Relaxed structures from a DFT study of Si2H6 adsorbed on β-Si3N4(0001) with 6.0 OH and 6.0 NH per nm²

They can include metastable forms and reference structures, such as a clean host or a free molecule. Learned potentials proposed many of the starting structures, and made any amorphous part.

A slab (H42N60O9Si47), relaxed in r2SCAN+rVV10 with the first 60 atoms held:
158
Lattice="13.1581 0 0 -6.5791 11.3953 0 0 0 29" pbc="T T F"
H 10.907 0.976 5
H 6.859 1.361 5
H 1.971 1.461 5
H 4.328 4.775 5
H 0.28 5.159 5
H 8.55 5.26 5
H -2.251 8.573 5
H 6.859 8.957 5
H 1.971 9.058 5
H 4.546 1.866 5.36
H -0.657 2.727 5.36
H 9.268 3.005 5.359
H -2.033 5.664 5.36
H 5.922 6.525 5.36
H 2.689 6.803 5.359
H 4.546 9.463 5.36
H -0.657 10.323 5.36
H -3.89 10.602 5.359
N 8.772 0 6.197
Si 10.487 0.212 6.197
Si 7.731 1.379 6.197
Si 1.52 2.207 6.197
N -0.203 2.392 6.197
N 4.609 2.426 6.197
N 8.752 2.779 6.197
N 2.193 3.798 6.197
Si 3.908 4.011 6.197
Si 1.152 5.177 6.197
Si 8.099 6.006 6.197
N -1.97 6.225 6.197
N 6.376 6.191 6.197
N 2.173 6.577 6.197
N -4.386 7.597 6.197
Si -2.672 7.809 6.197
Si 7.731 8.975 6.197
Si 1.52 9.804 6.197
N -0.203 9.989 6.197
N 4.609 10.023 6.197
N -4.406 10.375 6.197
N 4.386 0 7.649
N 10.985 1.02 7.649
N 1.97 1.372 7.649
N 6.782 1.406 7.649
Si 5.059 1.591 7.649
Si -1.152 2.42 7.649
Si 9.251 3.586 7.649
N -2.193 3.799 7.649
N 4.406 4.818 7.649
N 0.203 5.205 7.649
N 8.549 5.171 7.649
Si -1.52 5.389 7.649
Si 5.427 6.218 7.649
Si 2.672 7.384 7.649
N 4.386 7.597 7.649
N -2.173 8.617 7.649
N 1.97 8.969 7.649
N 6.782 9.003 7.649
Si 5.059 9.188 7.649
Si -1.152 10.017 7.649
Si -3.908 11.183 7.649
N 8.772 0 9.119
Si 10.493 0.198 9.099
Si 7.741 1.391 9.098
Si 1.504 2.21 9.098
N -0.222 2.397 9.101
N 4.614 2.41 9.098
N 8.766 2.792 9.1
N 2.192 3.799 9.119
Si 3.913 3.997 9.098
Si 1.161 5.19 9.099
Si 8.083 6.008 9.098
N -1.966 6.206 9.1
N 6.357 6.194 9.101
N 2.186 6.59 9.101
N -4.386 7.597 9.12
Si -2.666 7.795 9.098
Si 7.739 8.988 9.099
Si 1.505 9.806 9.099
N -0.22 9.993 9.099
N 4.614 10.005 9.101
N -4.393 10.388 9.098
N 1.941 1.375 10.548
N 6.8 1.429 10.548
N 8.522 5.176 10.55
N -2.163 8.591 10.549
N 10.994 0.994 10.551
Si 5.08 1.586 10.56
Si -1.166 2.404 10.565
Si 9.243 3.606 10.565
N 4.415 4.791 10.552
N 0.22 5.226 10.55
Si -1.5 5.386 10.565
Si 5.414 6.201 10.566
Si 2.665 7.403 10.566
N 1.942 8.973 10.552
N 6.801 9.026 10.552
Si 5.079 9.183 10.566
Si -1.166 10.002 10.56
Si -3.912 11.204 10.559
N 4.387 0.001 10.654
N -2.193 3.799 10.664
N 4.387 7.596 10.661
Si 10.468 0.22 12.018
Si 7.73 1.36 12.016
Si 1.535 2.215 12.016
N -0.169 2.416 11.971
N 4.565 2.438 11.965
N 8.755 2.735 11.97
Si 3.888 4.012 12.015
Si 1.153 5.157 12.017
Si 8.117 6.019 12.017
N -2.011 6.244 11.97
N 6.413 6.214 11.97
N 2.178 6.532 11.971
Si -2.687 7.82 12.017
Si 7.738 8.963 12.016
Si 1.53 9.816 12.018
N -0.172 10.021 11.965
N 4.568 10.041 11.971
N -4.389 10.332 11.963
N 8.77 0 12.143
N 2.191 3.795 12.14
N -4.385 7.6 12.146
H 4.106 1.816 12.63
H 9.522 2.647 12.636
H -0.474 3.127 12.635
H -2.472 5.624 12.635
H 2.939 6.463 12.647
H 6.085 6.906 12.644
H 4.124 9.415 12.645
H -3.621 10.244 12.628
H -0.479 10.732 12.63
H 6.033 9.585 13.235
H 1.87 0.438 13.252
O 10.921 1.089 13.323
O 6.75 1.32 13.32
O 2.06 1.387 13.32
H 11.84 1.396 13.257
H 6.025 1.962 13.254
H 8.443 4.247 13.266
O 4.343 4.855 13.335
O 0.174 5.114 13.322
H 5.264 5.155 13.286
O 8.649 5.193 13.32
H -0.549 5.759 13.259
H 1.851 8.043 13.266
O -2.231 8.688 13.321
H -1.313 8.996 13.254
O 2.03 8.994 13.333
O 6.771 8.959 13.329
H 4.424 7.579 13.822
Si 4.5 7.664 15.305
H 6.388 5.129 15.5
H 7.626 7.195 15.711
H 4.573 9.105 15.655
H 3.237 7.09 15.836
Si 6.374 6.496 16.083
H 6.293 6.374 17.56

A slab (H42N60O9Si47), relaxed in r2SCAN+rVV10 with the first 60 atoms held:
158
Lattice="13.1581 0 0 -6.5791 11.3953 0 0 0 29" pbc="T T F"
H 10.907 0.976 5
H 6.859 1.361 5
H 1.971 1.461 5
H 4.328 4.775 5
H 0.28 5.159 5
H 8.55 5.26 5
H -2.251 8.573 5
H 6.859 8.957 5
H 1.971 9.058 5
H 4.546 1.866 5.36
H -0.657 2.727 5.36
H 9.268 3.005 5.359
H -2.033 5.664 5.36
H 5.922 6.525 5.36
H 2.689 6.803 5.359
H 4.546 9.463 5.36
H -0.657 10.323 5.36
H -3.89 10.602 5.359
N 8.772 0 6.197
Si 10.487 0.212 6.197
Si 7.731 1.379 6.197
Si 1.52 2.207 6.197
N -0.203 2.392 6.197
N 4.609 2.426 6.197
N 8.752 2.779 6.197
N 2.193 3.798 6.197
Si 3.908 4.011 6.197
Si 1.152 5.177 6.197
Si 8.099 6.006 6.197
N -1.97 6.225 6.197
N 6.376 6.191 6.197
N 2.173 6.577 6.197
N -4.386 7.597 6.197
Si -2.672 7.809 6.197
Si 7.731 8.975 6.197
Si 1.52 9.804 6.197
N -0.203 9.989 6.197
N 4.609 10.023 6.197
N -4.406 10.375 6.197
N 4.386 0 7.649
N 10.985 1.02 7.649
N 1.97 1.372 7.649
N 6.782 1.406 7.649
Si 5.059 1.591 7.649
Si -1.152 2.42 7.649
Si 9.251 3.586 7.649
N -2.193 3.799 7.649
N 4.406 4.818 7.649
N 0.203 5.205 7.649
N 8.549 5.171 7.649
Si -1.52 5.389 7.649
Si 5.427 6.218 7.649
Si 2.672 7.384 7.649
N 4.386 7.597 7.649
N -2.173 8.617 7.649
N 1.97 8.969 7.649
N 6.782 9.003 7.649
Si 5.059 9.188 7.649
Si -1.152 10.017 7.649
Si -3.908 11.183 7.649
N 8.772 0 9.12
Si 10.492 0.198 9.098
Si 7.739 1.391 9.099
Si 1.505 2.209 9.099
N -0.22 2.396 9.099
N 4.614 2.408 9.101
N 8.765 2.791 9.098
N 2.193 3.798 9.119
Si 3.914 3.996 9.099
Si 1.162 5.189 9.098
Si 8.083 6.008 9.098
N -1.966 6.208 9.098
N 6.357 6.196 9.101
N 2.187 6.59 9.1
N -4.387 7.597 9.119
Si -2.666 7.796 9.098
Si 7.74 8.988 9.099
Si 1.504 9.806 9.098
N -0.222 9.993 9.101
N 4.613 10.005 9.1
N -4.393 10.389 9.101
N 10.996 0.994 10.549
N 0.221 5.228 10.548
N 8.52 5.174 10.548
N 1.943 8.975 10.55
N 1.942 1.377 10.552
N 6.801 1.43 10.552
Si 5.079 1.587 10.565
Si -1.166 2.405 10.56
Si 9.246 3.607 10.559
N 4.415 4.792 10.55
Si -1.499 5.385 10.56
Si 5.413 6.202 10.565
Si 2.664 7.404 10.565
N -2.164 8.589 10.552
N 6.8 9.025 10.55
Si 5.079 9.184 10.565
Si -1.165 10 10.566
Si -3.914 11.202 10.566
N 4.387 -0.001 10.661
N -2.192 3.799 10.654
N 4.386 7.597 10.664
Si 10.471 0.223 12.017
Si 7.738 1.366 12.016
Si 1.53 2.22 12.018
N -0.172 2.425 11.965
N 4.568 2.444 11.971
N 8.768 2.735 11.964
Si 3.889 4.019 12.018
Si 1.151 5.159 12.017
Si 8.114 6.013 12.016
N -2.014 6.236 11.965
N 6.41 6.215 11.97
N 2.176 6.534 11.97
Si -2.691 7.811 12.015
Si 7.732 8.955 12.017
Si 1.538 9.817 12.016
N -0.166 10.013 11.97
N 4.568 10.042 11.97
N -4.401 10.33 11.97
N 8.773 0.003 12.146
N 2.191 3.799 12.143
N 8.77 7.594 12.141
H 4.124 1.819 12.645
H 9.536 2.647 12.628
H -0.479 3.134 12.63
H -2.474 5.614 12.63
H 2.944 6.445 12.636
H 6.105 6.926 12.635
H 4.106 9.422 12.635
H -3.64 10.262 12.646
H -0.493 10.706 12.643
H 6.035 1.987 13.239
H 1.851 0.447 13.267
O 10.927 1.091 13.322
O 2.031 1.398 13.333
O 6.772 1.36 13.329
H 11.845 1.399 13.254
H 8.448 4.236 13.252
O 4.343 4.888 13.322
O 0.171 5.119 13.321
H 5.261 5.193 13.257
O 8.639 5.185 13.32
H -0.554 5.761 13.255
H 1.866 8.044 13.263
O -2.234 8.653 13.334
O 6.753 8.913 13.322
H -1.314 8.954 13.283
O 2.07 8.991 13.32
H 6.03 9.557 13.259
H -2.154 11.376 13.814
Si 4.502 0.067 15.297
H -0.193 8.924 15.501
H 4.578 1.51 15.643
H 1.046 10.99 15.718
H -3.341 10.893 15.828
Si -0.209 10.292 16.083
H -0.3 10.171 17.56

A slab (H42N60O9Si47), relaxed in r2SCAN+rVV10 with the first 60 atoms held:
158
Lattice="13.1581 0 0 -6.5791 11.3953 0 0 0 29" pbc="T T F"
H 10.907 0.976 5
H 6.859 1.361 5
H 1.971 1.461 5
H 4.328 4.775 5
H 0.28 5.159 5
H 8.55 5.26 5
H -2.251 8.573 5
H 6.859 8.957 5
H 1.971 9.058 5
H 4.546 1.866 5.36
H -0.657 2.727 5.36
H 9.268 3.005 5.359
H -2.033 5.664 5.36
H 5.922 6.525 5.36
H 2.689 6.803 5.359
H 4.546 9.463 5.36
H -0.657 10.323 5.36
H -3.89 10.602 5.359
N 8.772 0 6.197
Si 10.487 0.212 6.197
Si 7.731 1.379 6.197
Si 1.52 2.207 6.197
N -0.203 2.392 6.197
N 4.609 2.426 6.197
N 8.752 2.779 6.197
N 2.193 3.798 6.197
Si 3.908 4.011 6.197
Si 1.152 5.177 6.197
Si 8.099 6.006 6.197
N -1.97 6.225 6.197
N 6.376 6.191 6.197
N 2.173 6.577 6.197
N -4.386 7.597 6.197
Si -2.672 7.809 6.197
Si 7.731 8.975 6.197
Si 1.52 9.804 6.197
N -0.203 9.989 6.197
N 4.609 10.023 6.197
N -4.406 10.375 6.197
N 4.386 0 7.649
N 10.985 1.02 7.649
N 1.97 1.372 7.649
N 6.782 1.406 7.649
Si 5.059 1.591 7.649
Si -1.152 2.42 7.649
Si 9.251 3.586 7.649
N -2.193 3.799 7.649
N 4.406 4.818 7.649
N 0.203 5.205 7.649
N 8.549 5.171 7.649
Si -1.52 5.389 7.649
Si 5.427 6.218 7.649
Si 2.672 7.384 7.649
N 4.386 7.597 7.649
N -2.173 8.617 7.649
N 1.97 8.969 7.649
N 6.782 9.003 7.649
Si 5.059 9.188 7.649
Si -1.152 10.017 7.649
Si -3.908 11.183 7.649
N 8.771 0 9.119
Si 10.492 0.199 9.098
Si 7.74 1.391 9.098
Si 1.504 2.209 9.098
N -0.222 2.396 9.101
N 4.613 2.408 9.1
N 8.766 2.792 9.101
N 2.192 3.798 9.12
Si 3.913 3.996 9.098
Si 1.16 5.189 9.099
Si 8.084 6.007 9.099
N -1.965 6.206 9.101
N 6.359 6.195 9.099
N 2.186 6.589 9.098
N -4.386 7.597 9.119
Si -2.665 7.795 9.099
Si 7.741 8.988 9.098
Si 1.504 9.807 9.098
N -0.222 9.994 9.101
N 4.614 10.007 9.099
N -4.393 10.389 9.101
N 1.944 1.378 10.55
N 6.8 1.428 10.55
N 4.416 4.792 10.549
N 1.941 8.972 10.548
N 6.8 9.026 10.548
N 10.994 0.993 10.552
Si 5.079 1.588 10.565
Si -1.165 2.403 10.566
Si 9.244 3.605 10.566
N 0.222 5.228 10.552
N 8.521 5.175 10.552
Si -1.5 5.385 10.565
Si 5.413 6.204 10.56
Si 2.667 7.405 10.559
N -2.164 8.59 10.55
Si 5.08 9.183 10.56
Si -1.166 10.001 10.565
Si -3.914 11.203 10.565
N 4.386 0 10.664
N -2.192 3.797 10.661
N 4.387 7.598 10.654
Si 10.467 0.214 12.015
Si 7.732 1.359 12.017
Si 1.538 2.22 12.017
N -0.165 2.415 11.97
N 4.569 2.446 11.97
N 8.757 2.733 11.971
Si 3.893 4.022 12.017
Si 1.159 5.164 12.016
Si 8.109 6.018 12.018
N -2.011 6.242 11.971
N 6.407 6.223 11.965
N 2.189 6.534 11.964
Si -2.691 7.817 12.018
Si 7.73 8.957 12.017
Si 1.534 9.811 12.016
N -0.169 10.013 11.971
N 4.565 10.035 11.965
N -4.402 10.332 11.97
N 2.194 3.801 12.146
N 8.77 7.597 12.143
N 2.19 11.392 12.14
H 4.107 1.825 12.635
H 9.518 2.664 12.646
H -0.494 3.106 12.645
H -2.455 5.618 12.645
H 2.957 6.446 12.629
H 6.1 6.933 12.63
H 4.105 9.413 12.63
H -3.635 10.243 12.636
H -0.474 10.724 12.635
H -0.545 5.785 13.238
H 1.867 0.447 13.262
O 10.92 1.056 13.335
O 6.753 1.316 13.322
O 2.071 1.394 13.319
H 11.842 1.353 13.294
H 6.03 1.96 13.259
H 8.431 4.245 13.266
O 4.348 4.89 13.322
O 0.193 5.159 13.329
H 5.266 5.198 13.254
O 8.609 5.196 13.333
H 1.869 8.034 13.252
O -2.237 8.686 13.323
O 6.75 8.917 13.321
H -1.318 8.992 13.257
O 2.06 8.983 13.32
H 6.025 9.559 13.254
H -2.156 3.781 13.821
Si -2.07 3.868 15.303
H -0.183 1.33 15.481
H -1.987 5.31 15.649
H 1.054 3.394 15.715
H 9.825 3.304 15.843
Si -0.2 2.692 16.076
H -0.286 2.555 17.552

A slab (H42N60O9Si47), relaxed in r2SCAN+rVV10 with the first 60 atoms held:
158
Lattice="13.1581 0 0 -6.5791 11.3953 0 0 0 29" pbc="T T F"
H 10.907 0.976 5
H 6.859 1.361 5
H 1.971 1.461 5
H 4.328 4.775 5
H 0.28 5.159 5
H 8.55 5.26 5
H -2.251 8.573 5
H 6.859 8.957 5
H 1.971 9.058 5
H 4.546 1.866 5.36
H -0.657 2.727 5.36
H 9.268 3.005 5.359
H -2.033 5.664 5.36
H 5.922 6.525 5.36
H 2.689 6.803 5.359
H 4.546 9.463 5.36
H -0.657 10.323 5.36
H -3.89 10.602 5.359
N 8.772 0 6.197
Si 10.487 0.212 6.197
Si 7.731 1.379 6.197
Si 1.52 2.207 6.197
N -0.203 2.392 6.197
N 4.609 2.426 6.197
N 8.752 2.779 6.197
N 2.193 3.798 6.197
Si 3.908 4.011 6.197
Si 1.152 5.177 6.197
Si 8.099 6.006 6.197
N -1.97 6.225 6.197
N 6.376 6.191 6.197
N 2.173 6.577 6.197
N -4.386 7.597 6.197
Si -2.672 7.809 6.197
Si 7.731 8.975 6.197
Si 1.52 9.804 6.197
N -0.203 9.989 6.197
N 4.609 10.023 6.197
N -4.406 10.375 6.197
N 4.386 0 7.649
N 10.985 1.02 7.649
N 1.97 1.372 7.649
N 6.782 1.406 7.649
Si 5.059 1.591 7.649
Si -1.152 2.42 7.649
Si 9.251 3.586 7.649
N -2.193 3.799 7.649
N 4.406 4.818 7.649
N 0.203 5.205 7.649
N 8.549 5.171 7.649
Si -1.52 5.389 7.649
Si 5.427 6.218 7.649
Si 2.672 7.384 7.649
N 4.386 7.597 7.649
N -2.173 8.617 7.649
N 1.97 8.969 7.649
N 6.782 9.003 7.649
Si 5.059 9.188 7.649
Si -1.152 10.017 7.649
Si -3.908 11.183 7.649
N 8.772 0 9.119
Si 10.492 0.198 9.098
Si 7.739 1.39 9.099
Si 1.505 2.209 9.098
N -0.22 2.397 9.098
N 4.614 2.408 9.101
N 8.764 2.791 9.098
N 2.193 3.799 9.119
Si 3.914 3.997 9.099
Si 1.162 5.19 9.098
Si 8.083 6.008 9.098
N -1.966 6.207 9.098
N 6.358 6.196 9.1
N 2.187 6.59 9.101
N -4.386 7.597 9.12
Si -2.666 7.796 9.098
Si 7.74 8.988 9.098
Si 1.504 9.806 9.099
N -0.222 9.994 9.101
N 4.614 10.005 9.101
N -4.394 10.389 9.101
N 10.996 0.993 10.548
N 0.22 5.228 10.548
N 8.521 5.174 10.549
N 6.8 9.023 10.55
N 1.941 1.378 10.552
N 6.8 1.428 10.552
Si 5.079 1.587 10.566
Si -1.166 2.404 10.56
Si 9.245 3.606 10.56
N 4.416 4.793 10.55
Si -1.5 5.383 10.559
Si 5.414 6.203 10.565
Si 2.665 7.405 10.565
N -2.163 8.589 10.552
N 1.942 8.974 10.55
Si 5.08 9.184 10.565
Si -1.166 10.002 10.565
Si -3.916 11.203 10.566
N 4.385 0 10.661
N -2.193 3.797 10.654
N 4.386 7.597 10.664
Si 10.471 0.223 12.017
Si 7.736 1.363 12.017
Si 1.53 2.223 12.015
N -0.172 2.425 11.965
N 4.568 2.445 11.97
N 8.765 2.735 11.965
Si 3.889 4.02 12.017
Si 1.151 5.16 12.016
Si 8.116 6.013 12.017
N -2.016 6.232 11.963
N 6.412 6.216 11.97
N 2.177 6.535 11.97
Si -2.687 7.809 12.016
Si 7.733 8.953 12.017
Si 1.536 9.817 12.018
N -0.168 10.015 11.971
N 4.57 10.042 11.97
N -4.404 10.331 11.97
N 8.774 0.002 12.143
N 2.191 3.802 12.141
N -4.384 7.595 12.146
H 4.128 1.819 12.646
H 9.533 2.646 12.63
H -0.48 3.134 12.63
H -2.476 5.611 12.628
H 2.945 6.443 12.635
H 6.106 6.926 12.635
H 4.109 9.422 12.636
H -3.64 10.268 12.643
H -0.487 10.712 12.645
H -1.296 8.973 13.238
H 1.831 0.459 13.282
O 10.926 1.092 13.32
O 6.774 1.342 13.333
O 2.031 1.406 13.333
H 11.845 1.398 13.254
H 6.04 1.973 13.266
H 8.448 4.236 13.253
O 4.342 4.889 13.322
O 0.17 5.12 13.32
H 5.262 5.193 13.259
O 8.64 5.185 13.321
H -0.556 5.76 13.252
H 1.867 8.041 13.256
O -2.207 8.649 13.329
O 6.751 8.905 13.32
O 2.061 8.989 13.322
H 6.033 9.556 13.264
H -2.229 11.372 13.811
Si -2.195 11.264 15.294
H -5.336 10.902 15.484
H -0.987 10.476 15.645
H -4.168 8.798 15.712
H 4.523 1.249 15.824
Si -4.147 10.234 16.074
H -4.216 10.375 17.55
